Relaxed structures from a DFT study of the gas-phase reaction CH3C(O)OH + Si(NH2)4 → NH3 + Si(NH2)3(OC(O)(CH3)); second reactant: a molecular model of an amino group, surface modeled: silicon nitride

They can include metastable forms and fragments. Learned potentials proposed many of the starting structures.

The reactants' complex (2 C, 12 H, 4 N, 2 O and 1 Si atoms, singlet), relaxed in ωB97X-D3(BJ):
21
pbc="F F F"
C -0.723 -0.762 3.614
H -0.624 0.056 4.344
H -1.624 -1.348 3.828
H 0.173 -1.394 3.705
C -0.8 -0.184 2.222
O -1.754 -0.323 1.481
O 0.296 0.5 1.893
H 0.191 0.895 0.968
N 0.612 0.342 -3.383
H 1.504 0.617 -3.762
H -0.155 0.565 -3.996
Si 0.373 0.16 -1.7
N 1.859 -0.498 -1.14
H 2.03 -0.561 -0.147
H 2.274 -1.275 -1.63
N 0.198 1.553 -0.643
H 0.965 2.213 -0.665
H -0.676 2.055 -0.744
N -1.146 -0.596 -1.532
H -1.587 -0.616 -0.62
H -1.384 -1.399 -2.092
